Relaxed structures from a DFT study of Ti on Si's site at the extrinsic stacking fault on (111) in SiC (F-43m)

They can include metastable forms and reference structures, such as a clean host or a free molecule. Learned potentials proposed many of the starting structures, and made any amorphous part.

A guest at one site (C120Si119Ti), relaxed in r2SCAN:
240
Lattice="9.2414 -5.3355 0 0 10.671 0 0 0 25.1666" pbc="T T T"
C 4.621 -2.668 1.879
C 7.702 -2.668 1.879
C 0.001 0 1.879
C 3.081 0 1.879
C 6.161 0 1.879
C 1.541 2.668 1.879
C 4.621 2.668 1.879
C 7.702 2.668 1.879
C 0.001 5.336 1.879
C 3.081 5.336 1.879
C 6.162 5.335 1.879
C 1.541 8.004 1.879
Si 6.162 -3.557 2.506
Si 1.541 -0.889 2.506
Si 4.621 -0.889 2.505
Si 7.702 -0.889 2.505
Si 0.001 1.778 2.506
Si 3.081 1.778 2.506
Si 6.162 1.779 2.505
Si 1.541 4.446 2.505
Si 4.621 4.446 2.505
Si 7.702 4.446 2.506
Si 0.001 7.115 2.506
Si 3.081 7.114 2.505
C 6.162 -3.557 4.394
C 1.541 -0.889 4.394
C 4.621 -0.889 4.392
C 7.702 -0.89 4.392
C 0.001 1.778 4.394
C 3.08 1.778 4.394
C 6.162 1.779 4.392
C 1.541 4.446 4.392
C 4.622 4.447 4.392
C 7.702 4.446 4.394
C 0.001 7.115 4.394
C 3.081 7.114 4.392
Si 7.703 -4.447 5.022
Si 3.081 -1.779 5.019
Si 6.161 -1.778 5.019
Si 1.54 0.889 5.022
Si 4.622 0.89 5.019
Si 7.702 0.889 5.019
Si 0.001 3.557 5.019
Si 3.082 3.557 5.019
Si 6.161 3.557 5.019
Si 1.541 6.224 5.019
Si 4.621 6.225 5.019
Si 0.001 8.894 5.022
C 7.702 -4.447 6.911
C 3.081 -1.778 6.906
C 6.16 -1.778 6.905
C 1.54 0.889 6.911
C 4.623 0.89 6.905
C 7.702 0.887 6.905
C 0.001 3.557 6.906
C 3.083 3.558 6.905
C 6.162 3.557 6.906
C 1.541 6.223 6.905
C 4.62 6.226 6.905
C 0.001 8.893 6.911
Si 4.621 -2.667 7.534
Si 7.699 -2.665 7.531
Si 0.001 0 7.543
Si 3.084 0.001 7.531
Si 6.162 0 7.533
Si 1.544 2.67 7.531
Si 4.622 2.668 7.534
Si 7.701 2.664 7.531
Si 0.001 5.335 7.534
Si 3.081 5.335 7.533
Si 6.158 5.337 7.531
Si 1.542 8 7.531
C 4.621 -2.667 9.422
C 7.696 -2.663 9.414
C 0.001 0 9.448
C 3.088 0.003 9.414
C 6.161 0 9.419
C 1.547 2.673 9.414
C 4.622 2.668 9.422
C 7.7 2.66 9.414
C 0.001 5.335 9.422
C 3.081 5.335 9.419
C 6.154 5.338 9.414
C 1.542 7.995 9.414
Si 1.564 -0.902 10.043
Si 0.001 1.805 10.043
Si 7.679 4.433 10.044
Si 6.161 -3.557 10.052
Si 4.625 -0.889 10.055
Si 7.7 -0.886 10.055
Si 3.082 1.779 10.053
Si 6.159 1.775 10.055
Si 1.543 4.45 10.055
Si 4.617 4.446 10.056
Si 0.001 7.113 10.053
Si 3.083 7.11 10.055
C 6.162 -3.557 11.947
C 1.651 -0.953 11.907
C 4.64 -0.892 11.95
C 7.695 -0.872 11.95
C 3.081 1.778 11.947
C 6.15 1.764 11.95
C 0.001 1.905 11.907
C 4.603 4.444 11.95
C 7.592 4.383 11.907
C 1.548 4.464 11.95
C 0.001 7.115 11.947
C 3.093 7.099 11.95
Ti 0.001 0 12.522
Si 4.622 -2.668 12.575
Si 7.692 -2.645 12.575
Si 3.106 -0.002 12.575
Si 6.161 0 12.579
Si 7.687 2.648 12.575
Si 1.551 2.69 12.575
Si 4.62 2.667 12.575
Si 0 5.337 12.575
Si 3.081 5.336 12.579
Si 6.137 5.333 12.575
Si 1.555 7.983 12.575
C 4.621 -2.668 14.463
C 7.7 -2.665 14.463
C 0.001 0 14.542
C 3.085 0 14.463
C 6.161 0 14.466
C 1.543 2.671 14.463
C 4.621 2.668 14.463
C 7.7 2.665 14.463
C 0 5.336 14.463
C 3.081 5.336 14.466
C 6.158 5.336 14.463
C 1.542 8 14.463
Si 7.695 -4.442 15.104
Si 3.081 -1.779 15.096
Si 6.16 -1.777 15.099
Si 1.547 0.893 15.104
Si 4.623 0.89 15.098
Si 7.701 0.887 15.099
Si 0 3.557 15.096
Si 3.083 3.559 15.099
Si 6.161 3.557 15.096
Si 1.541 6.223 15.099
Si 4.619 6.225 15.099
Si 0 8.885 15.104
C 7.695 -4.442 16.998
C 3.08 -1.778 16.99
C 6.16 -1.778 16.991
C 1.548 0.893 16.998
C 4.622 0.89 16.991
C 7.702 0.888 16.991
C 0 3.556 16.99
C 3.082 3.558 16.991
C 6.162 3.558 16.99
C 1.541 6.223 16.991
C 4.62 6.226 16.991
C 0 8.885 16.998
Si 4.62 -2.667 17.616
Si 7.7 -2.666 17.618
Si 0 0 17.611
Si 3.083 0.001 17.618
Si 6.161 0 17.616
Si 1.542 2.67 17.618
Si 4.622 2.668 17.616
Si 7.701 2.666 17.618
Si 0 5.335 17.616
Si 3.081 5.336 17.616
Si 6.159 5.336 17.618
Si 1.541 8.001 17.618
C 4.621 -2.668 19.503
C 7.701 -2.666 19.504
C 0 0 19.501
C 3.082 0 19.504
C 6.161 0 19.503
C 1.541 2.669 19.504
C 4.621 2.668 19.503
C 7.7 2.667 19.504
C 0 5.336 19.503
C 3.081 5.336 19.503
C 6.16 5.335 19.504
C 1.542 8.003 19.504
Si 6.161 -3.557 20.131
Si 1.54 -0.889 20.13
Si 4.622 -0.889 20.131
Si 7.702 -0.889 20.131
Si 0 1.778 20.13
Si 3.081 1.779 20.131
Si 6.161 1.778 20.131
Si 1.541 4.447 20.131
Si 4.621 4.446 20.131
Si 7.702 4.447 20.13
Si 0 7.114 20.131
Si 3.081 7.114 20.131
C 6.161 -3.557 22.018
C 1.541 -0.889 22.017
C 4.621 -0.889 22.018
C 7.702 -0.889 22.018
C 0 1.779 22.017
C 3.081 1.779 22.018
C 6.161 1.778 22.018
C 1.541 4.447 22.018
C 4.621 4.446 22.018
C 7.702 4.446 22.017
C 0 7.114 22.018
C 3.081 7.114 22.018
Si 7.702 -4.446 22.644
Si 3.081 -1.778 22.644
Si 6.162 -1.778 22.645
Si 1.541 0.889 22.644
Si 4.621 0.889 22.645
Si 7.702 0.89 22.645
Si 0 3.557 22.644
Si 3.081 3.557 22.645
Si 6.161 3.557 22.644
Si 1.541 6.225 22.645
Si 4.621 6.225 22.645
Si 0 8.893 22.644
C 7.702 -4.446 24.532
C 3.081 -1.778 24.532
C 6.162 -1.779 24.532
C 1.541 0.889 24.532
C 4.621 0.889 24.532
C 7.702 0.889 24.532
C 0 3.557 24.532
C 3.081 3.557 24.532
C 6.161 3.557 24.532
C 1.541 6.225 24.532
C 4.621 6.225 24.532
C 0 8.893 24.532
Si 4.621 -2.668 25.158
Si 7.702 -2.668 25.158
Si 0 0 25.158
Si 3.081 0 25.158
Si 6.161 0 25.158
Si 1.541 2.668 25.158
Si 4.621 2.668 25.158
Si 7.702 2.668 25.158
Si 0 5.336 25.158
Si 3.081 5.336 25.158
Si 6.162 5.336 25.158
Si 1.541 8.004 25.158

A guest at one site (C120Si119Ti), relaxed in r2SCAN:
240
Lattice="9.2414 -5.3355 0 0 10.671 0 0 0 25.1666" pbc="T T T"
C 4.621 -2.668 1.88
C 7.702 -2.668 1.88
C 0 0 1.88
C 3.081 0 1.88
C 6.161 0 1.88
C 1.541 2.668 1.88
C 4.621 2.668 1.88
C 7.701 2.668 1.88
C 0 5.336 1.88
C 3.081 5.336 1.88
C 6.161 5.335 1.88
C 1.541 8.004 1.88
Si 6.162 -3.557 2.507
Si 1.541 -0.889 2.507
Si 4.621 -0.889 2.507
Si 7.702 -0.889 2.507
Si 0.001 1.778 2.507
Si 3.081 1.778 2.507
Si 6.161 1.778 2.507
Si 1.541 4.446 2.507
Si 4.621 4.446 2.507
Si 7.701 4.446 2.507
Si 0 7.114 2.507
Si 3.081 7.114 2.507
C 6.162 -3.557 4.393
C 1.541 -0.889 4.394
C 4.621 -0.889 4.394
C 7.702 -0.889 4.393
C 0.001 1.778 4.394
C 3.081 1.778 4.394
C 6.161 1.778 4.393
C 1.541 4.446 4.394
C 4.621 4.446 4.393
C 7.702 4.446 4.394
C 0 7.114 4.393
C 3.081 7.114 4.393
Si 7.702 -4.446 5.02
Si 3.081 -1.778 5.02
Si 6.162 -1.779 5.02
Si 1.541 0.889 5.021
Si 4.621 0.889 5.02
Si 7.702 0.889 5.019
Si 0 3.557 5.02
Si 3.081 3.557 5.02
Si 6.161 3.557 5.02
Si 1.541 6.225 5.02
Si 4.621 6.225 5.019
Si 0 8.893 5.02
C 7.701 -4.446 6.907
C 3.081 -1.779 6.907
C 6.162 -1.779 6.907
C 1.541 0.889 6.908
C 4.621 0.889 6.907
C 7.702 0.889 6.905
C 0 3.557 6.907
C 3.081 3.557 6.907
C 6.161 3.557 6.907
C 1.541 6.225 6.907
C 4.621 6.225 6.905
C 0 8.892 6.907
Si 4.621 -2.669 7.532
Si 7.701 -2.668 7.534
Si 0 0 7.534
Si 3.081 0 7.534
Si 6.162 0 7.532
Si 1.541 2.668 7.534
Si 4.621 2.668 7.534
Si 7.701 2.667 7.532
Si 0 5.336 7.532
Si 3.082 5.336 7.532
Si 6.16 5.336 7.532
Si 1.541 8.003 7.534
C 7.701 -2.668 9.42
C -0.001 -0.001 9.421
C 3.082 -0.001 9.421
C 6.164 0 9.418
C 1.541 2.669 9.421
C 4.621 2.668 9.42
C 7.701 2.666 9.418
C -0.001 5.337 9.418
C 3.082 5.337 9.418
C 6.159 5.336 9.418
C 1.541 8.003 9.42
C 4.622 8.001 9.418
Si 4.626 -0.892 10.046
Si 7.697 4.444 10.046
Si 1.541 4.452 10.046
Si 6.162 -3.558 10.052
Si 1.541 -0.89 10.051
Si 7.703 -0.889 10.052
Si 0 1.779 10.051
Si 3.082 1.779 10.051
Si 6.161 1.778 10.052
Si 4.62 4.446 10.052
Si 0 7.115 10.052
Si 3.082 7.115 10.052
C 6.163 -3.559 11.946
C 1.541 -0.889 11.945
C 4.631 -0.895 11.932
C 7.705 -0.89 11.946
C 0.001 1.778 11.945
C 3.081 1.778 11.945
C 6.16 1.776 11.946
C 4.618 4.446 11.946
C 7.691 4.44 11.932
C 1.541 4.458 11.932
C 0 7.117 11.946
C 3.082 7.117 11.946
Si 4.625 -2.67 12.572
Si 7.703 -2.668 12.573
Si 3.093 -0.007 12.557
Si 6.165 -0.002 12.572
Si 1.541 2.682 12.557
Si 4.62 2.667 12.573
Si 7.698 2.666 12.572
Si 0.001 5.34 12.572
Si 3.081 5.34 12.572
Si 6.158 5.333 12.572
Si 9.23 5.328 12.557
Si 1.541 8.004 12.573
C 3.175 -0.054 14.425
C 1.541 2.776 14.425
C 9.148 5.281 14.425
C 7.702 -2.668 14.462
C 6.177 -0.004 14.46
C 9.237 0.015 14.46
C 4.62 2.667 14.462
C 7.691 2.656 14.46
C 6.146 5.332 14.46
C 3.086 5.351 14.46
C 1.541 8.004 14.462
C 4.632 7.991 14.46
Si 6.163 -1.78 15.094
Si 9.235 -1.758 15.093
Ti 1.541 0.889 15.094
Si 4.642 0.885 15.093
Si 7.702 0.889 15.095
Si 9.227 3.541 15.093
Si 3.088 3.577 15.093
Si 6.16 3.556 15.094
Si 1.541 6.227 15.094
Si 4.621 6.225 15.095
Si 7.681 6.22 15.093
Si 3.095 8.876 15.093
C 3.084 -1.781 16.99
C 6.162 -1.779 16.988
C 4.625 0.888 16.99
C 7.702 0.889 16.989
C 0 3.561 16.99
C 3.081 3.561 16.99
C 6.161 3.557 16.988
C 9.239 3.555 16.99
C 1.541 6.225 16.988
C 4.621 6.225 16.989
C 7.698 6.223 16.99
C 1.541 0.889 17.089
Si 4.624 -2.669 17.617
Si 7.701 -2.668 17.614
Si 3.093 -0.007 17.631
Si 6.164 -0.001 17.617
Si 1.541 2.681 17.631
Si 4.621 2.668 17.614
Si 7.699 2.666 17.617
Si 0 5.338 17.617
Si 3.081 5.338 17.617
Si 6.159 5.334 17.617
Si 9.23 5.329 17.631
Si 1.541 8.003 17.614
C 4.623 -2.668 19.504
C 7.702 -2.668 19.502
C 3.089 -0.005 19.516
C 6.163 -0.001 19.504
C 1.541 2.677 19.516
C 4.62 2.667 19.502
C 7.7 2.667 19.504
C 0.001 5.337 19.504
C 3.08 5.337 19.504
C 6.16 5.334 19.504
C 9.234 5.331 19.516
C 1.541 8.004 19.502
Si 6.162 -3.558 20.131
Si 1.541 -0.89 20.134
Si 4.626 -0.892 20.138
Si 7.703 -0.89 20.131
Si 0 1.779 20.134
Si 3.081 1.779 20.134
Si 6.16 1.777 20.131
Si 4.62 4.446 20.131
Si 7.697 4.443 20.138
Si 1.541 4.452 20.138
Si 0 7.115 20.131
Si 3.081 7.115 20.131
C 6.162 -3.558 22.019
C 1.541 -0.89 22.021
C 4.624 -0.891 22.023
C 7.702 -0.89 22.019
C 0 1.779 22.021
C 3.081 1.779 22.021
C 6.161 1.778 22.019
C 1.541 4.449 22.023
C 4.62 4.446 22.019
C 7.699 4.445 22.023
C 0 7.115 22.019
C 3.081 7.115 22.019
Si 7.701 -4.447 22.647
Si 3.082 -1.778 22.647
Si 6.163 -1.78 22.647
Si 1.541 0.889 22.647
Si 4.621 0.889 22.647
Si 7.702 0.889 22.645
Si 0.001 3.558 22.647
Si 3.081 3.558 22.647
Si 6.16 3.556 22.648
Si 1.541 6.227 22.647
Si 4.621 6.225 22.645
Si 0 8.893 22.647
C 7.701 -4.446 24.534
C 3.081 -1.778 24.534
C 6.162 -1.779 24.534
C 1.541 0.889 24.533
C 4.621 0.889 24.534
C 7.702 0.889 24.532
C 0 3.557 24.534
C 3.081 3.557 24.534
C 6.16 3.556 24.534
C 1.541 6.226 24.534
C 4.621 6.225 24.532
C 0 8.893 24.534
Si 4.621 -2.668 25.16
Si 7.702 -2.668 25.161
Si 0 0 25.16
Si 3.081 0 25.16
Si 6.162 0 25.16
Si 1.541 2.668 25.16
Si 4.621 2.667 25.161
Si 7.701 2.668 25.16
Si 0 5.336 25.16
Si 3.081 5.336 25.16
Si 6.161 5.335 25.16
Si 1.541 8.004 25.161

A guest at one site (C120Si119Ti), relaxed in r2SCAN:
240
Lattice="9.2414 -5.3355 0 0 10.671 0 0 0 25.1666" pbc="T T T"
C 7.701 -2.668 1.877
C 0.001 0 1.875
C 3.081 -0.001 1.877
C 6.16 0 1.875
C 1.54 2.667 1.877
C 4.621 2.667 1.877
C 7.702 2.667 1.877
C 0 5.335 1.877
C 3.081 5.334 1.875
C 6.161 5.335 1.877
C 1.54 8.002 1.877
C 4.621 8.002 1.877
Si 6.161 -3.558 2.505
Si 1.54 -0.89 2.503
Si 4.621 -0.89 2.503
Si 7.7 -0.889 2.502
Si 0 1.778 2.503
Si 3.081 1.778 2.504
Si 6.161 1.778 2.503
Si 1.54 4.446 2.503
Si 4.621 4.446 2.503
Si 7.703 4.447 2.502
Si 0 7.113 2.505
Si 3.081 7.111 2.502
C 6.161 -3.558 4.393
C 1.541 -0.89 4.39
C 4.62 -0.891 4.39
C 7.698 -0.888 4.388
C 0 1.779 4.39
C 3.08 1.778 4.391
C 6.161 1.779 4.39
C 1.539 4.445 4.39
C 4.621 4.445 4.39
C 7.705 4.448 4.388
C 0 7.113 4.393
C 3.081 7.109 4.388
Si 7.702 -4.446 5.019
Si 6.16 -1.779 5.019
Si 9.237 -1.777 5.012
Si 1.54 0.888 5.017
Si 4.621 0.888 5.017
Si 7.7 0.889 5.019
Si 3.081 3.557 5.017
Si 6.166 3.559 5.012
Si 1.54 6.223 5.019
Si 4.621 6.223 5.019
Si 0.001 8.893 5.019
Si 3.081 8.886 5.012
C 7.703 -4.445 6.908
C 6.158 -1.778 6.907
C 9.231 -1.773 6.893
C 1.54 0.888 6.905
C 4.621 0.888 6.905
C 7.699 0.891 6.908
C 3.08 3.557 6.905
C 6.171 3.562 6.893
C 1.54 6.221 6.907
C 4.621 6.221 6.908
C 0.003 8.893 6.908
C 3.08 8.88 6.893
Si 7.698 -2.666 7.534
Si 0.001 0 7.536
Si 3.08 -0.015 7.519
Si 6.16 0 7.536
Si 9.238 0.001 7.534
Si 1.528 2.674 7.519
Si 4.633 2.674 7.519
Si 7.704 2.669 7.534
Si 3.08 5.334 7.536
Si 6.165 5.337 7.534
Si 1.541 7.999 7.534
Si 4.62 7.999 7.534
C 7.686 -2.665 9.423
C 3.08 -0.108 9.387
C 0.001 0 9.426
C 6.16 0 9.426
C 9.231 0.011 9.423
C 1.447 2.721 9.387
C 4.713 2.721 9.387
C 7.717 2.671 9.423
C 3.08 5.334 9.426
C 6.172 5.347 9.423
C 1.535 7.987 9.423
C 4.626 7.987 9.423
Si 6.161 -3.558 10.058
Si 9.22 -3.553 10.056
Si 4.627 -0.91 10.056
Si 7.699 -0.889 10.057
Ti 3.08 1.778 10.059
Si 6.182 1.782 10.056
Si 7.703 4.447 10.057
Si 1.526 4.462 10.056
Si 4.635 4.462 10.056
Si 0 7.113 10.058
Si 3.081 7.111 10.057
Si 1.534 9.761 10.056
C 6.161 -3.558 11.952
C 9.238 -3.556 11.953
C 4.621 -0.894 11.953
C 7.701 -0.89 11.951
C 6.164 1.78 11.953
C 1.537 4.448 11.953
C 4.624 4.448 11.953
C 7.702 4.446 11.951
C 0 7.113 11.952
C 3.08 7.113 11.951
C 1.54 9.777 11.953
C 3.08 1.778 12.054
Si 7.698 -2.667 12.579
Si 0 -0.001 12.577
Si 3.08 -0.014 12.594
Si 6.161 -0.001 12.577
Si 9.239 0.001 12.579
Si 1.529 2.674 12.594
Si 4.632 2.674 12.594
Si 7.704 2.668 12.579
Si 3.08 5.335 12.577
Si 6.163 5.337 12.579
Si 1.54 8 12.579
Si 4.621 8 12.579
C 7.7 -2.667 14.466
C 0.001 0 14.464
C 3.081 -0.01 14.478
C 6.16 0 14.464
C 9.24 0 14.466
C 1.532 2.672 14.478
C 4.629 2.672 14.478
C 7.703 2.669 14.466
C 3.08 5.334 14.464
C 6.163 5.336 14.466
C 1.541 8.001 14.466
C 4.62 8.001 14.466
Si 7.702 -4.446 15.098
Si 6.159 -1.779 15.098
Si 9.236 -1.776 15.104
Si 1.54 0.888 15.101
Si 4.621 0.888 15.101
Si 7.7 0.89 15.098
Si 3.081 3.557 15.101
Si 6.166 3.559 15.104
Si 1.54 6.223 15.098
Si 4.621 6.223 15.098
Si 0.002 8.892 15.098
Si 3.08 8.886 15.104
C 7.702 -4.446 16.991
C 6.16 -1.779 16.991
C 9.239 -1.778 16.995
C 1.54 0.888 16.992
C 4.621 0.888 16.992
C 7.701 0.889 16.991
C 3.081 3.557 16.992
C 6.164 3.558 16.995
C 1.54 6.223 16.991
C 4.621 6.223 16.991
C 0.001 8.892 16.991
C 3.081 8.889 16.995
Si 7.7 -2.668 17.617
Si 0 -0.001 17.616
Si 3.081 -0.002 17.616
Si 6.161 -0.001 17.616
Si 1.54 2.668 17.616
Si 4.622 2.668 17.616
Si 7.702 2.668 17.617
Si -0.001 5.336 17.617
Si 3.081 5.335 17.616
Si 6.162 5.336 17.617
Si 1.54 8.001 17.617
Si 4.621 8.001 17.617
C 4.621 -2.669 19.503
C 7.701 -2.669 19.503
C 0 -0.001 19.503
C 3.081 -0.001 19.503
C 6.161 -0.001 19.503
C 1.54 2.667 19.503
C 4.621 2.667 19.503
C 7.702 2.667 19.503
C 0 5.335 19.503
C 3.081 5.335 19.503
C 6.161 5.335 19.503
C 1.54 8.002 19.503
Si 6.161 -3.558 20.131
Si 1.54 -0.89 20.13
Si 4.621 -0.89 20.13
Si 7.701 -0.89 20.13
Si 0 1.778 20.13
Si 3.081 1.778 20.129
Si 6.161 1.778 20.13
Si 1.54 4.446 20.13
Si 4.621 4.446 20.13
Si 7.701 4.446 20.13
Si 0 7.113 20.131
Si 3.081 7.113 20.13
C 6.161 -3.558 22.017
C 1.54 -0.89 22.017
C 4.621 -0.89 22.017
C 7.701 -0.89 22.017
C 0 1.778 22.017
C 3.081 1.778 22.016
C 6.161 1.778 22.017
C 1.54 4.446 22.017
C 4.621 4.446 22.017
C 7.701 4.446 22.017
C 0 7.113 22.017
C 3.081 7.113 22.017
Si 7.701 -4.447 22.643
Si 3.081 -1.779 22.643
Si 6.161 -1.779 22.643
Si 1.54 0.889 22.643
Si 4.621 0.889 22.643
Si 7.701 0.889 22.643
Si 0 3.556 22.643
Si 3.081 3.556 22.643
Si 6.161 3.556 22.643
Si 1.54 6.224 22.643
Si 4.621 6.224 22.643
Si 0 8.892 22.643
C 7.701 -4.447 24.53
C 3.081 -1.779 24.53
C 6.161 -1.779 24.53
C 1.541 0.889 24.529
C 4.621 0.889 24.529
C 7.701 0.889 24.53
C 0 3.556 24.53
C 3.081 3.556 24.529
C 6.161 3.556 24.53
C 1.54 6.224 24.53
C 4.621 6.224 24.53
C 0 8.892 24.53
Si 4.621 -2.669 25.157
Si 7.701 -2.668 25.157
Si 0 0 25.156
Si 3.081 -0.001 25.156
Si 6.161 0 25.156
Si 1.54 2.667 25.156
Si 4.621 2.667 25.156
Si 7.701 2.667 25.157
Si 0 5.335 25.157
Si 3.081 5.334 25.156
Si 6.161 5.335 25.157
Si 1.54 8.002 25.157

A guest at one site (C120Si119Ti), relaxed in r2SCAN:
240
Lattice="9.2414 -5.3355 0 0 10.671 0 0 0 25.1666" pbc="T T T"
C 4.621 -2.668 1.882
C 7.701 -2.668 1.882
C 0 0 1.882
C 3.08 0 1.882
C 6.161 0 1.881
C 1.54 2.668 1.882
C 4.62 2.667 1.882
C 7.701 2.668 1.882
C 0 5.336 1.882
C 3.08 5.335 1.881
C 6.161 5.335 1.882
C 1.54 8.003 1.882
Si 6.161 -3.557 2.509
Si 1.54 -0.889 2.509
Si 4.621 -0.89 2.508
Si 7.701 -0.889 2.508
Si 0 1.778 2.509
Si 3.08 1.778 2.509
Si 6.16 1.778 2.508
Si 1.54 4.446 2.508
Si 4.62 4.446 2.508
Si 7.701 4.446 2.509
Si 0 7.114 2.509
Si 3.08 7.114 2.508
C 6.161 -3.557 4.396
C 1.54 -0.889 4.396
C 4.621 -0.89 4.396
C 7.701 -0.889 4.396
C 0 1.778 4.396
C 3.08 1.778 4.396
C 6.16 1.778 4.396
C 1.54 4.446 4.396
C 4.62 4.446 4.396
C 7.701 4.446 4.396
C 0 7.114 4.396
C 3.08 7.114 4.396
Si 7.701 -4.447 5.023
Si 3.08 -1.779 5.022
Si 6.161 -1.779 5.022
Si 1.54 0.889 5.023
Si 4.62 0.889 5.022
Si 7.701 0.889 5.022
Si 0 3.557 5.022
Si 3.08 3.557 5.022
Si 6.161 3.557 5.022
Si 1.54 6.225 5.022
Si 4.621 6.224 5.022
Si 0 8.893 5.023
C 7.701 -4.447 6.91
C 3.08 -1.779 6.91
C 6.161 -1.779 6.909
C 1.54 0.889 6.91
C 4.62 0.889 6.909
C 7.701 0.889 6.909
C 0 3.557 6.91
C 3.08 3.557 6.909
C 6.161 3.557 6.91
C 1.54 6.225 6.909
C 4.621 6.224 6.909
C 0 8.893 6.91
Si 4.621 -2.668 7.535
Si 7.701 -2.668 7.536
Si 0 0 7.537
Si 3.08 0 7.536
Si 6.161 0 7.535
Si 1.54 2.668 7.536
Si 4.62 2.667 7.535
Si 7.701 2.668 7.536
Si 0 5.336 7.535
Si 3.08 5.335 7.535
Si 6.161 5.335 7.536
Si 1.54 8.003 7.536
C 4.621 -2.668 9.421
C 7.701 -2.668 9.423
C 0 0 9.424
C 3.08 -0.001 9.423
C 6.161 0 9.421
C 1.539 2.667 9.423
C 4.62 2.667 9.421
C 7.701 2.668 9.423
C 0 5.336 9.421
C 3.08 5.335 9.421
C 6.161 5.335 9.423
C 1.54 8.004 9.423
Si 6.161 -3.557 10.054
Si 1.539 -0.889 10.056
Si 4.621 -0.89 10.053
Si 7.701 -0.888 10.053
Si 0 1.777 10.056
Si 3.08 1.778 10.054
Si 6.16 1.778 10.053
Si 1.54 4.447 10.053
Si 4.62 4.445 10.053
Si 7.702 4.446 10.056
Si 0 7.114 10.054
Si 3.081 7.114 10.053
C 6.161 -3.557 11.946
C 4.622 -0.891 11.944
C 7.701 -0.887 11.944
C 3.08 1.778 11.946
C 6.159 1.778 11.944
C 1.54 4.448 11.944
C 4.619 4.445 11.944
C 0 7.114 11.946
C 3.082 7.113 11.944
C 1.539 -0.889 11.951
C 0 1.778 11.951
C 7.702 4.446 11.951
Si 4.621 -2.669 12.572
Si 7.7 -2.664 12.569
Si 0 0 12.581
Si 3.084 -0.001 12.569
Si 6.161 0 12.571
Si 1.541 2.671 12.569
Si 4.62 2.667 12.572
Si 7.698 2.665 12.569
Si 0 5.336 12.572
Si 3.08 5.335 12.571
Si 6.157 5.334 12.569
Si 1.543 8.001 12.569
C 4.621 -2.668 14.459
C 7.7 -2.66 14.451
C 0 0 14.485
C 3.088 -0.003 14.451
C 6.161 0 14.456
C 1.541 2.675 14.451
C 4.62 2.667 14.459
C 7.695 2.662 14.451
C 0 5.336 14.459
C 3.08 5.335 14.456
C 6.153 5.332 14.451
C 1.546 7.998 14.451
Si 7.678 -4.433 15.081
Si 3.081 -1.779 15.09
Si 6.159 -1.775 15.093
Si 1.563 0.902 15.081
Si 4.625 0.889 15.093
Si 7.699 0.886 15.093
Si 0 3.558 15.09
Si 3.082 3.56 15.093
Si 6.16 3.556 15.09
Si 1.542 6.221 15.093
Si 4.617 6.225 15.093
Si 0 8.866 15.081
C 7.591 -4.383 16.945
C 1.65 0.952 16.945
C 0 8.766 16.945
C 3.08 -1.778 16.984
C 6.149 -1.764 16.987
C 4.639 0.892 16.987
C 7.694 0.872 16.987
C 0 3.556 16.984
C 3.092 3.571 16.987
C 6.161 3.557 16.984
C 1.547 6.207 16.987
C 4.602 6.227 16.987
Si 4.619 -2.667 17.612
Si 7.687 -2.648 17.613
Ti 0 0 17.559
Si 3.105 0.002 17.613
Si 6.161 0 17.617
Si 7.691 2.645 17.613
Si 1.554 2.688 17.613
Si 4.622 2.668 17.612
Si 0 5.334 17.612
Si 3.08 5.335 17.617
Si 6.136 5.338 17.613
Si 1.551 7.981 17.613
C 4.621 -2.668 19.501
C 7.7 -2.665 19.502
C 3.084 -0.001 19.502
C 6.161 0 19.505
C 1.541 2.671 19.502
C 4.621 2.668 19.501
C 7.699 2.665 19.502
C 0 5.335 19.501
C 3.08 5.335 19.505
C 6.157 5.335 19.502
C 1.542 8 19.502
C 0 0 19.579
Si 6.161 -3.557 20.129
Si 1.546 -0.893 20.138
Si 4.623 -0.89 20.132
Si 7.701 -0.887 20.132
Si 0 1.785 20.138
Si 3.081 1.779 20.129
Si 6.159 1.777 20.132
Si 1.54 4.448 20.132
Si 4.619 4.445 20.132
Si 7.695 4.443 20.138
Si 0 7.113 20.129
Si 3.082 7.113 20.132
C 6.161 -3.557 22.017
C 1.547 -0.893 22.027
C 4.622 -0.891 22.02
C 7.702 -0.888 22.02
C 0 1.786 22.027
C 3.08 1.778 22.017
C 6.159 1.778 22.02
C 1.54 4.448 22.02
C 4.62 4.445 22.02
C 7.694 4.442 22.027
C 0 7.114 22.017
C 3.082 7.114 22.02
Si 7.701 -4.446 22.647
Si 6.162 -1.779 22.646
Si 1.54 0.889 22.647
Si 4.62 0.888 22.646
Si 7.701 0.89 22.646
Si 3.079 3.557 22.646
Si 1.54 6.226 22.646
Si 4.621 6.224 22.646
Si 0 8.892 22.647
Si 3.084 -1.781 22.651
Si 0 3.561 22.651
Si 6.157 3.555 22.651
C 7.701 -4.446 24.534
C 3.082 -1.78 24.537
C 6.161 -1.779 24.534
C 1.54 0.889 24.534
C 4.62 0.889 24.534
C 7.701 0.89 24.534
C 0 3.559 24.537
C 3.08 3.557 24.534
C 6.159 3.556 24.537
C 1.54 6.225 24.534
C 4.621 6.224 24.534
C 0 8.892 24.534
Si 4.622 -2.669 25.162
Si 7.701 -2.668 25.161
Si 0 0 25.161
Si 3.08 -0.001 25.161
Si 6.161 0 25.16
Si 1.54 2.668 25.161
Si 4.619 2.667 25.162
Si 7.701 2.668 25.161
Si 0 5.337 25.162
Si 3.08 5.335 25.16
Si 6.161 5.335 25.161
Si 1.54 8.003 25.161
